Relaxed structures from a DFT study of these cases:
- W on Ga's site near the interface of amorphous Al2O3 on amorphous InGa3Zn2O8
- W on Ga's site with added H near the interface of amorphous Al2O3 on amorphous InGa3Zn2O8

They can include metastable forms and reference structures, such as a clean host or a free molecule. Learned potentials proposed many of the starting structures, and made any amorphous part.

A periodic cell (Al52Ga29HIn10O158WZn20, charge +3, net moment 1 μB), relaxed in r2SCAN:
271
Lattice="11 0 0 0 11 0 0 0 25.3497" pbc="T T T"
O 7.913 9.394 0.217
Ga 8.348 3.909 0.287
O 0.335 9.947 0.328
In 2.556 3.929 0.447
Zn 7.662 0.358 0.642
O 5.599 7.202 0.649
Zn 3.66 0.667 0.707
Ga 5.567 5.257 0.946
Ga 9.636 9.116 0.921
Ga 3.477 7.367 1.05
O 8.979 5.481 1.08
O 5.866 3.207 1.206
O 3.713 5.485 1.208
In 0.014 6.217 1.224
O 1.56 7.762 1.235
O 3.033 2.294 1.649
O 9.043 2.791 1.588
Zn 10.974 2.906 1.745
O 0.461 1.026 1.849
O 3.328 10.126 1.779
O 6.297 0.305 2.042
Zn 1.479 9.716 1.969
O 9.055 10.58 2.11
O 0.822 4.524 2.303
O 9.874 7.786 2.285
Ga 6.021 2.016 2.568
Zn 8.317 6.371 2.722
O 6.012 5.502 2.79
O 3.992 7.855 2.824
O 7.26 7.98 3.065
Ga 10.334 0.378 3.188
Zn 8.689 3.519 3.297
In 7.316 10.007 3.344
Ga 2.747 1.913 3.396
Ga 5.651 7.245 3.391
Ga 3.873 9.888 3.506
Zn 4.711 4.438 3.716
O 0.392 9.816 3.661
O 4.602 2.408 3.79
O 7.245 2.314 3.921
O 1.007 6.771 3.914
Ga 10.707 8.064 3.91
Ga 1.305 4.864 4.05
O 2.764 0.291 4.188
O 8.701 5.151 4.209
O 9.948 1.836 4.296
Zn 2.833 7.202 4.364
O 5.481 9.957 4.409
O 1.76 2.981 4.472
O 3.167 5.247 4.63
O 8.6 10.622 4.909
Ga 8.246 1.442 5.249
O 5.276 7.285 5.239
O 3.13 8.922 5.158
Zn 1.625 10.158 5.255
Ga 5.391 2.321 5.503
O 5.783 4.137 5.485
O 9.851 7.857 5.477
Zn 10.598 2.971 5.789
O 0.514 4.697 5.775
In 7.685 4.92 6.035
Ga 4.904 9.005 5.955
O 6.6 1.15 6.216
Zn 4.666 5.726 6.159
In 2.392 3.685 6.436
O 8.675 2.862 6.481
Zn 10.636 6.292 6.457
In 8.931 9.329 6.544
O 3.941 2.22 6.673
O 0.54 10.024 6.816
O 6.862 8.961 7.051
O 0.878 2.397 7.286
O 8.995 5.813 7.301
O 4.685 10.295 7.331
O 6.135 5.767 7.493
O 1.103 7.096 7.465
Ga 6.504 10.784 7.513
Zn 1.311 0.53 7.645
O 3.542 4.995 7.615
O 8.43 0.119 7.901
Ga 0.554 8.66 8.118
Ga 4.26 1.541 8.347
In 7.893 2.254 8.434
Zn 2.669 6.556 8.417
O 4.033 7.988 8.366
O 9.695 8.867 8.511
In 6.125 7.55 8.56
Ga 5.209 4.561 8.706
O 2.906 0.348 8.839
O 5.998 1.059 8.857
Ga 0.232 2.622 9.038
Zn 8.824 5.141 9.04
Ga 3.93 9.684 9.098
O 6.983 3.984 9.225
O 0.025 0.755 9.271
O 4.285 3.045 9.448
O 9.582 3.288 9.394
Ga 9.441 10.732 9.505
O 1.531 3.677 9.81
O 1.149 9.139 9.773
O 7.584 7.057 9.932
O 5.804 9.579 9.947
O 5.056 5.895 10.018
O 10.116 6.263 10.116
Ga 9.223 7.84 10.068
Zn 1.606 0.025 10.437
O 8.261 1.016 10.382
O 2.2 6.487 10.376
Zn 6.416 0.419 10.726
Ga 3.04 3.099 10.794
H 5.673 9.058 10.755
Zn 6.899 5.417 10.882
In 0.547 5.135 10.985
O 9.365 9.471 10.967
O 3.313 9.615 10.97
Ga 2.004 8.245 11.202
Ga 3.826 6.07 11.373
O 2.666 1.477 11.494
In 9.04 2.542 11.527
O 8.123 4.375 11.95
O 0.224 0.304 11.975
O 10.846 3.31 11.982
O 3.51 4.374 12.057
O 5.583 0.718 12.424
O 5.878 6.261 12.405
Ga 10.392 9.774 12.48
O 3.024 7.277 12.584
O 0.621 8.338 12.584
Zn 4.077 10.466 12.605
Ga 1.558 1.155 12.922
O 7.767 8.423 12.94
O 0.561 5.455 13.07
O 5.02 8.703 13.288
O 8.23 1.601 13.443
W 6.42 7.572 13.577
Ga 6.36 1.809 13.664
Al 0.035 3.87 13.672
Zn 4.532 4.507 13.717
Al 7.877 4.474 13.673
O 2.472 10.77 13.716
O 6.288 3.651 13.826
Al 0.772 7.002 13.785
O 1.081 2.457 14.061
O 9.849 10.239 14.235
Al 3.553 7.604 14.251
O 7.753 6.1 14.399
O 9.41 3.942 14.457
O 4.672 6.264 14.69
Ga 9.234 0.924 14.834
O 2.093 6.671 14.939
O 10.429 7.395 14.852
O 3.406 3.847 15.301
O 3.43 9.003 15.33
O 5.51 1.643 15.372
O 6.282 7.88 15.451
Al 10.222 9.059 15.517
Al 2.309 10.412 15.452
Al 8.95 6.704 15.589
O 0.65 4.207 15.707
Al 2.217 5.108 15.765
Al 1.182 2.388 15.854
O 10.374 1.911 16.018
O 2.316 1.08 16.07
O 0.737 9.724 16.103
O 8.004 0.448 16.158
Al 4.714 3.095 16.246
O 8.737 8.402 16.245
Al 9.797 3.735 16.311
Al 5.453 6.356 16.31
Al 6.237 0.501 16.484
O 5.722 4.549 16.656
O 9.083 5.373 16.728
O 5.765 9.873 16.764
O 8.112 3.119 16.87
Al 7.103 8.562 16.897
Al 4.19 9.11 16.944
Al 7.406 4.711 17.335
O 6.944 6.594 17.34
O 4.294 7.373 17.278
O 2.508 5.292 17.497
O 2.955 10.224 17.457
Al 8.22 1.549 17.611
O 4.277 2.203 17.693
O 1.533 2.666 17.75
Al 2.734 1.123 17.916
Al 1.158 9.655 17.89
O 6.575 1.128 18.103
O 10.34 3.576 18.204
Al 2.886 6.856 18.238
O 1.563 7.972 18.226
Al 1.247 4.374 18.458
O 10.452 9.209 18.506
O 1.057 0.327 18.589
O 9.482 0.951 18.634
Al 0.019 1.912 18.614
O 0.23 5.802 18.648
O 7.167 8.704 18.641
O 7.692 4.837 19.094
Al 9.589 5.117 19.09
Al 7.43 6.934 19.082
Al 10.883 7.516 19.098
Al 5.2 1.701 19.226
O 9.153 6.91 19.249
Al 9.57 10.365 19.509
O 3.491 0.962 19.616
O 4.732 9.275 19.587
O 3.524 6.732 19.846
Al 6.454 9.837 19.847
O 2.002 4.28 20.127
O 6.069 6.469 20.124
O 6.11 2.921 20.21
O 0.602 1.986 20.286
O 8.091 10.333 20.387
Al 1.108 0.229 20.526
O 5.79 0.456 20.479
Al 6.266 4.704 20.57
Al 4.92 7.778 20.649
O 2.18 9.779 20.573
Al 3.861 10.492 20.632
O 9.978 4.716 20.757
O 0.347 7.491 20.802
O 10.558 10.472 20.915
Al 3.047 5.487 20.959
Al 1.459 3.047 21.327
O 4.508 4.61 21.407
O 6.415 8.766 21.375
Al 6.735 1.722 21.557
Al 1.84 8.211 21.62
Al 0.213 5.829 21.679
O 3.703 8.268 21.907
O 8.406 2.4 21.962
O 7.33 4.935 22.04
Al 7.779 9.691 22.026
O 1.958 6.28 22.074
Al 8.984 4.248 22.153
O 1.179 0.515 22.306
O 2.863 2.485 22.28
O 4.043 10.962 22.435
O 0.6 4.02 22.469
Al 4.295 3.425 22.698
Al 10.78 10.299 22.694
O 7.09 0.175 22.786
O 9.247 9.117 22.806
O 5.768 2.489 22.861
O 9.889 5.994 22.878
Al 2.656 0.868 23.086
O 0.975 8.937 23.095
O 5.136 6.457 23.278
Al 6.692 5.814 23.447
Al 4.307 7.935 23.517
Al 5.464 10.847 23.527
Al 8.829 1.786 23.584
Al 9.372 7.499 23.591
O 9.387 3.613 23.942
O 10.122 0.602 23.955
O 7.677 7.179 24.012
Al 0.153 3.994 24.129
O 5.526 9.163 24.077
O 4.17 3.566 24.449
O 2.22 0.563 24.727
O 3.007 8.05 24.679
Al 5.794 2.617 24.77
O 6.735 4.633 24.819
Al 1.193 8.454 24.832
O 5.164 0.909 24.882
O 7.614 1.977 24.869
O 1.022 5.221 25.002
O 10.413 7.748 24.997
O 0.645 2.641 25.148
Al 6.686 8.24 25.074
Al 0.544 0.798 25.319

A periodic cell (Al52Ga29HIn10O158WZn20, charge +3, net moment 1 μB), relaxed in r2SCAN:
271
Lattice="11 0 0 0 11 0 0 0 25.3497" pbc="T T T"
O 7.835 9.374 0.245
Ga 8.337 3.873 0.266
O 0.303 9.922 0.285
In 2.524 3.909 0.433
Zn 7.307 0.274 0.48
Zn 3.638 0.677 0.656
O 5.604 7.207 0.738
Ga 5.545 5.239 0.948
Ga 9.592 9.114 0.908
Ga 3.45 7.351 1.009
O 8.96 5.449 1.107
O 5.835 3.198 1.203
O 3.691 5.473 1.181
In 10.99 6.195 1.204
O 1.529 7.732 1.2
O 9.014 2.806 1.633
O 3.04 2.287 1.654
Zn 10.95 2.89 1.696
O 3.327 10.088 1.691
O 0.435 1.014 1.778
Zn 1.473 9.694 1.887
O 6.279 0.343 2.134
O 9.055 10.513 2.151
O 0.818 4.489 2.306
O 9.875 7.772 2.295
Ga 6.057 2.076 2.599
Zn 8.327 6.386 2.725
O 6.009 5.487 2.797
O 3.953 7.826 2.816
Ga 10.351 0.366 3.124
O 7.28 7.963 3.129
Zn 8.681 3.637 3.278
Ga 5.644 7.252 3.327
In 7.347 9.996 3.345
Ga 2.819 1.975 3.418
Ga 3.89 9.871 3.404
O 0.423 9.807 3.602
O 4.648 2.513 3.838
Zn 4.74 4.538 3.842
O 0.99 6.727 3.899
Ga 10.726 8.059 3.909
O 7.263 2.413 3.974
O 2.875 0.315 4.121
Ga 1.291 4.83 4.057
O 10.017 1.778 4.306
O 8.737 5.212 4.271
O 5.475 9.854 4.341
Zn 2.807 7.166 4.355
O 1.784 2.959 4.537
O 3.148 5.232 4.737
O 8.554 10.628 4.965
O 3.049 8.912 5.107
Zn 1.64 10.279 5.127
Ga 8.32 1.476 5.22
O 5.269 7.239 5.218
Ga 5.497 2.433 5.52
O 5.863 4.252 5.592
O 10.019 7.942 5.574
Zn 10.72 2.903 5.789
O 0.534 4.683 5.8
Ga 4.799 8.923 5.846
In 7.781 4.942 6.129
O 6.667 1.198 6.204
Zn 4.756 5.822 6.382
O 8.778 2.857 6.488
In 2.463 3.828 6.489
Zn 10.689 6.281 6.512
In 9.079 9.452 6.614
O 4.052 2.385 6.712
O 0.552 10.226 6.679
O 4.685 10.279 7.103
O 7.057 9.053 7.236
O 0.976 2.463 7.387
O 9.094 5.778 7.418
O 1.239 7.033 7.448
Ga 6.484 10.802 7.404
Zn 1.432 0.586 7.678
O 6.24 5.875 7.673
O 3.623 5.053 7.809
Ga 0.761 8.718 7.803
O 8.65 0.177 7.986
O 4.212 7.904 8.148
Ga 4.4 1.77 8.393
In 8.017 2.207 8.438
O 10.002 8.868 8.478
Zn 2.729 6.656 8.612
In 6.242 7.694 8.691
Ga 3.773 9.665 8.659
O 3.095 0.566 8.787
O 6.08 1.06 8.764
Ga 5.391 4.674 8.919
O 1.954 9.334 9.025
Ga 0.347 2.688 9.135
O 7.117 3.932 9.154
Zn 8.855 5.066 9.159
O 0.231 0.793 9.489
O 9.652 3.193 9.51
O 4.429 3.139 9.631
Ga 9.585 10.824 9.626
O 1.561 3.874 9.869
O 5.401 9.658 9.918
O 7.759 7.259 10.007
Ga 9.486 7.868 10.001
O 10.206 6.212 10.148
O 5.258 5.928 10.34
Zn 1.861 10.948 10.306
O 8.248 0.963 10.478
Zn 6.351 0.4 10.629
O 2.309 6.767 10.723
H 4.94 9.334 10.714
Ga 3.029 3.196 10.809
O 9.858 9.467 10.912
In 0.642 5.271 11.209
Zn 7.123 5.849 11.258
O 3.095 9.777 11.305
O 2.423 1.589 11.456
Ga 3.946 6.196 11.602
In 9.138 2.48 11.653
Ga 2.234 8.328 11.944
O 10.906 3.421 12.127
O 8.155 4.439 12.051
O 3.396 4.469 12.111
O 5.375 1.007 12.173
Zn 3.69 0.183 12.546
O 10.449 0.631 12.45
O 6.204 7.164 12.47
Ga 1.074 1.408 12.775
Ga 10.178 9.718 12.782
O 3.557 7.44 12.947
O 0.672 8.419 12.973
O 8.682 8.368 12.994
O 0.514 5.651 13.259
Ga 6.299 1.837 13.507
O 2.031 10.97 13.527
O 8.168 1.831 13.557
W 7.003 8.305 13.603
O 6.136 3.666 13.69
Zn 4.242 4.125 13.787
Al 7.864 4.301 13.779
Al 0.124 4.025 13.89
O 1.291 2.667 14.025
O 6.577 10.076 14.018
Al 0.636 7.096 14.232
O 9.455 3.975 14.581
O 9.799 10.181 14.571
O 7.521 5.785 14.741
Ga 9.33 0.957 14.838
Al 3.738 7.51 14.806
O 4.268 5.742 14.965
O 5.824 7.698 15.118
O 3.459 9.289 15.123
O 5.535 1.441 15.198
O 2.084 6.797 15.159
Al 2.105 10.466 15.198
O 10.323 7.329 15.358
O 3.318 3.468 15.471
Al 6.416 10.941 15.565
O 0.819 4.301 15.729
Al 5.894 5.875 15.68
Al 1.504 2.512 15.806
Al 2.515 5.147 15.798
Al 8.764 6.58 15.834
O 10.53 1.935 15.925
O 2.359 0.984 16.045
Al 10.036 9.056 16.013
O 8.024 0.392 16.095
O 8.283 8.343 16.073
O 0.78 9.631 16.054
Al 4.796 2.779 16.236
Al 9.804 3.58 16.403
O 5.856 4.21 16.495
O 5.735 9.794 16.648
Al 4.09 9.296 16.824
O 9.022 5.191 16.917
Al 6.678 8.286 16.857
O 8.121 2.885 17.012
O 4.079 7.57 16.991
O 6.812 6.446 17.177
Al 7.367 4.437 17.414
O 2.615 5.29 17.544
O 2.942 10.223 17.632
Al 7.996 1.261 17.65
O 4.373 2.016 17.716
O 1.616 2.614 17.736
Al 1.218 9.645 17.8
Al 2.757 1.056 17.927
Al 2.908 6.937 18.149
O 10.272 9.162 18.083
O 10.403 3.509 18.189
O 1.487 7.974 18.25
O 6.563 0.62 18.402
Al 1.295 4.349 18.384
O 9.462 0.873 18.527
Al 0.011 1.842 18.54
O 0.985 0.255 18.564
O 0.23 5.754 18.574
O 6.977 8.548 18.568
Al 9.579 5.083 18.96
Al 7.359 6.84 19.02
Al 10.858 7.453 18.976
O 7.608 4.817 19.114
O 9.108 6.887 19.061
Al 5.197 1.566 19.272
Al 9.56 10.294 19.36
O 4.726 9.345 19.565
Al 6.435 10.012 19.564
O 3.428 0.959 19.683
O 3.544 6.769 19.757
O 1.994 4.262 20.08
O 6.036 6.432 20.125
O 0.573 1.938 20.238
O 6.084 2.88 20.185
O 8.083 10.23 20.259
Al 1.099 0.186 20.47
Al 6.217 4.674 20.57
Al 4.959 7.84 20.578
O 2.181 9.751 20.584
O 5.704 0.436 20.662
O 9.9 4.745 20.674
O 0.265 7.499 20.702
Al 3.86 10.481 20.67
O 10.566 10.329 20.768
Al 3.041 5.507 20.855
Al 1.417 3.04 21.256
O 4.465 4.603 21.409
O 6.364 8.741 21.378
Al 1.809 8.179 21.542
Al 6.696 1.724 21.566
Al 0.149 5.836 21.575
O 8.375 2.39 21.945
O 3.694 8.203 21.862
Al 7.723 9.663 21.909
O 7.289 4.9 22.041
O 1.899 6.274 21.952
Al 8.964 4.236 22.107
O 1.093 0.454 22.265
O 2.784 2.467 22.27
O 0.515 3.998 22.393
O 3.965 10.92 22.497
Al 10.722 10.227 22.597
Al 4.228 3.397 22.682
O 9.192 9.095 22.738
O 7.124 0.154 22.797
O 9.865 5.99 22.826
O 5.717 2.472 22.865
Al 2.564 0.841 23.047
O 0.914 8.868 23.041
Al 6.662 5.78 23.446
O 5.092 6.408 23.428
Al 9.334 7.489 23.544
Al 4.273 7.911 23.474
Al 5.452 10.807 23.476
Al 8.78 1.735 23.556
O 10.085 0.565 23.91
O 9.354 3.607 23.927
O 7.656 7.141 24.015
Al 0.122 3.986 24.071
O 5.484 9.134 24.075
O 4.122 3.492 24.447
O 2.968 8.033 24.643
O 2.185 0.571 24.706
Al 5.779 2.618 24.757
O 6.71 4.607 24.828
Al 1.145 8.419 24.781
O 5.262 0.834 24.917
O 7.598 1.991 24.868
O 0.99 5.2 24.978
O 10.349 7.734 24.982
Al 6.641 8.195 25.05
O 0.611 2.633 25.106
Al 0.488 0.776 25.252

A periodic cell (Al52Ga29HIn10O158WZn20, charge +3, net moment 1 μB), relaxed in r2SCAN:
271
Lattice="11 0 0 0 11 0 0 0 25.3497" pbc="T T T"
O 7.844 9.384 0.194
Ga 8.299 3.917 0.274
O 0.27 9.921 0.278
In 2.499 3.911 0.446
Zn 7.505 0.318 0.629
O 5.546 7.197 0.613
Zn 3.589 0.676 0.684
Ga 5.515 5.247 0.947
Ga 9.571 9.108 0.9
Ga 3.445 7.365 0.97
O 8.941 5.487 1.087
O 5.823 3.219 1.2
O 3.664 5.483 1.154
In 10.987 6.21 1.232
O 1.522 7.746 1.166
O 8.975 2.835 1.619
O 3.007 2.293 1.665
Zn 10.917 2.877 1.72
O 3.296 10.085 1.707
O 0.371 1 1.782
Zn 1.441 9.709 1.889
O 6.263 0.362 2.146
O 8.982 10.563 2.096
O 0.799 4.475 2.301
O 9.855 7.796 2.287
Ga 6.034 2.097 2.605
Zn 8.29 6.4 2.718
O 5.996 5.53 2.775
O 3.945 7.818 2.769
O 7.244 8.001 3.028
Ga 10.272 0.372 3.149
Zn 8.688 3.65 3.297
Ga 2.817 1.994 3.437
Ga 5.625 7.294 3.352
Ga 3.869 9.859 3.425
In 7.288 10.016 3.399
O 0.376 9.831 3.586
O 4.638 2.543 3.849
O 0.951 6.723 3.834
Zn 4.763 4.571 3.865
Ga 10.706 8.074 3.908
O 7.251 2.445 3.96
O 2.878 0.331 4.12
Ga 1.273 4.823 4.051
O 9.997 1.867 4.263
O 8.713 5.248 4.264
Zn 2.783 7.15 4.284
O 5.437 9.778 4.378
O 1.765 2.96 4.552
O 3.124 5.231 4.702
O 8.652 10.681 4.873
O 2.984 8.897 5.043
Zn 1.619 10.307 5.097
Ga 8.312 1.514 5.209
O 5.218 7.23 5.186
Ga 5.496 2.444 5.534
O 5.872 4.265 5.601
O 10.017 7.99 5.575
Zn 10.711 2.93 5.811
O 0.531 4.713 5.795
Ga 4.663 8.861 5.946
O 6.658 1.159 6.141
In 7.785 4.984 6.15
Zn 4.783 5.849 6.389
O 8.763 2.884 6.476
In 2.473 3.863 6.478
Zn 10.709 6.329 6.507
In 9.083 9.527 6.602
O 4.064 2.43 6.74
O 0.607 10.288 6.686
O 4.556 10.385 7.034
O 7.062 9.125 7.15
O 1.002 2.501 7.383
O 9.137 5.794 7.413
O 1.272 7.073 7.408
Ga 6.34 10.801 7.379
Zn 1.544 0.633 7.648
O 6.284 5.963 7.648
O 3.653 5.076 7.803
Ga 0.825 8.768 7.779
O 8.784 0.231 7.942
O 4.235 7.973 7.859
Ga 4.422 1.847 8.438
In 8.039 2.193 8.432
O 10.054 8.885 8.441
Zn 2.792 6.729 8.541
O 6.114 1.127 8.724
In 6.251 7.803 8.696
Ga 3.865 9.709 8.714
O 3.117 0.651 8.848
Ga 5.426 4.729 8.868
O 2.039 9.326 9.015
Ga 0.4 2.683 9.143
O 7.148 3.968 9.076
Zn 8.911 5.041 9.133
O 0.29 0.803 9.482
O 9.693 3.179 9.485
Ga 9.649 10.813 9.573
O 4.492 3.208 9.684
O 5.52 9.636 9.66
O 1.639 3.822 9.927
Ga 9.509 7.858 9.93
O 7.788 7.265 9.993
O 10.251 6.214 10.111
O 5.281 6.048 10.221
Zn 1.872 0.013 10.31
O 8.287 0.912 10.448
Zn 6.402 0.173 10.518
O 2.389 6.765 10.673
Ga 3.12 3.229 10.907
O 9.837 9.445 10.869
Zn 7.139 5.803 11.132
In 0.681 5.266 11.159
O 3.051 9.853 11.28
O 2.612 1.607 11.616
In 9.205 2.399 11.618
Ga 4.085 6.274 11.594
Ga 2.227 8.349 11.783
O 8.127 4.339 11.928
O 10.877 3.469 12.081
O 3.582 4.545 12.159
O 10.671 0.531 12.347
O 5.647 0.762 12.3
Zn 3.839 0.116 12.521
O 6.141 6.803 12.596
Ga 10.182 9.716 12.711
Ga 1.278 1.188 12.908
O 3.534 7.528 12.892
O 0.663 8.399 12.851
O 8.566 8.475 12.991
O 0.541 5.609 13.225
H 6.256 10.417 13.235
O 8.251 1.62 13.491
Ga 6.418 1.899 13.555
Al 7.943 4.46 13.655
O 2.304 10.861 13.71
O 6.295 3.713 13.841
Al 0.095 3.969 13.82
W 7.083 7.879 13.775
Zn 4.439 4.308 13.858
O 1.165 2.552 14.051
Al 0.649 7.1 14.096
O 6.404 9.888 14.055
O 7.965 6.117 14.325
O 9.417 3.909 14.53
O 9.857 10.184 14.536
Al 3.587 7.538 14.669
Ga 9.32 0.916 14.877
O 4.167 5.852 15.075
O 2.013 6.813 15.129
O 5.535 1.455 15.21
O 10.442 7.385 15.302
O 5.964 7.577 15.334
O 3.314 3.514 15.41
O 3.573 9.122 15.413
Al 2.321 10.41 15.43
Al 6.32 10.896 15.599
O 0.772 4.279 15.686
Al 8.945 6.591 15.734
Al 1.426 2.494 15.818
Al 2.419 5.14 15.751
Al 10.139 9.077 15.947
O 10.473 1.913 16.003
O 7.96 0.35 16.075
O 2.378 1.043 16.097
O 8.405 8.321 16.056
O 0.822 9.669 16.103
Al 4.736 2.812 16.253
Al 9.721 3.564 16.373
Al 5.308 6.126 16.409
O 5.678 4.334 16.687
O 5.791 9.714 16.732
O 8.962 5.2 16.797
Al 6.873 8.298 16.905
O 8.014 2.905 16.965
O 6.832 6.451 17.332
O 4.242 7.352 17.305
Al 4.224 9.156 17.292
Al 7.326 4.503 17.399
O 2.572 5.242 17.519
Al 7.941 1.269 17.62
O 2.918 10.227 17.57
O 4.335 2.036 17.736
O 1.555 2.632 17.752
Al 2.721 1.079 17.945
Al 1.199 9.636 17.854
O 10.302 9.136 18.147
O 10.314 3.512 18.176
Al 2.828 6.818 18.255
O 1.513 7.952 18.257
O 6.525 0.616 18.392
Al 1.254 4.325 18.407
O 9.413 0.857 18.489
Al 10.95 1.841 18.516
O 0.207 5.741 18.547
O 0.967 0.273 18.556
O 7.114 8.571 18.616
Al 9.567 5.043 19.025
Al 10.848 7.441 18.996
O 7.639 4.772 19.127
Al 7.389 6.833 19.094
O 9.124 6.844 19.127
Al 5.165 1.544 19.27
O 4.683 9.279 19.352
Al 9.528 10.299 19.368
Al 6.442 9.992 19.581
O 3.389 0.928 19.68
O 3.495 6.714 19.844
O 1.943 4.278 20.114
O 6.013 6.393 20.112
O 0.52 1.951 20.223
O 6.077 2.823 20.198
O 8.066 10.324 20.298
Al 1.078 0.2 20.457
Al 4.928 7.792 20.544
O 2.146 9.742 20.526
O 5.623 0.362 20.63
Al 6.203 4.622 20.575
O 9.928 4.702 20.713
O 0.293 7.453 20.706
Al 3.843 10.437 20.673
O 10.554 10.326 20.759
Al 3.017 5.463 20.955
O 6.328 8.785 21.221
Al 1.368 3.023 21.274
O 4.451 4.533 21.399
Al 1.789 8.193 21.544
Al 6.678 1.667 21.578
Al 0.164 5.815 21.633
O 3.7 8.327 21.799
Al 7.676 9.672 21.909
O 8.348 2.379 21.959
O 7.269 4.893 22.032
O 1.914 6.298 22.035
Al 8.936 4.231 22.125
O 1.07 0.464 22.245
O 2.753 2.452 22.264
O 0.538 4.015 22.436
O 3.931 10.927 22.499
Al 10.689 10.241 22.59
Al 4.21 3.347 22.69
O 9.154 9.091 22.711
O 7.053 0.145 22.768
O 9.834 5.993 22.824
O 5.694 2.427 22.869
O 0.889 8.89 23.023
Al 2.531 0.835 23.057
O 5.066 6.452 23.219
Al 6.616 5.795 23.419
Al 4.258 7.95 23.428
Al 9.305 7.493 23.543
Al 5.406 10.847 23.515
Al 8.77 1.762 23.577
O 10.058 0.567 23.902
O 9.331 3.612 23.928
O 7.614 7.158 23.97
O 5.487 9.147 24.017
Al 0.099 3.985 24.104
O 4.101 3.499 24.442
O 2.951 8.049 24.593
O 2.142 0.561 24.71
Al 5.746 2.595 24.777
O 6.676 4.631 24.805
Al 1.123 8.427 24.769
O 5.176 0.859 24.934
O 7.571 1.97 24.876
O 0.963 5.204 24.995
O 10.334 7.734 24.964
Al 6.631 8.226 25.027
O 0.578 2.626 25.116
Al 0.454 0.773 25.27
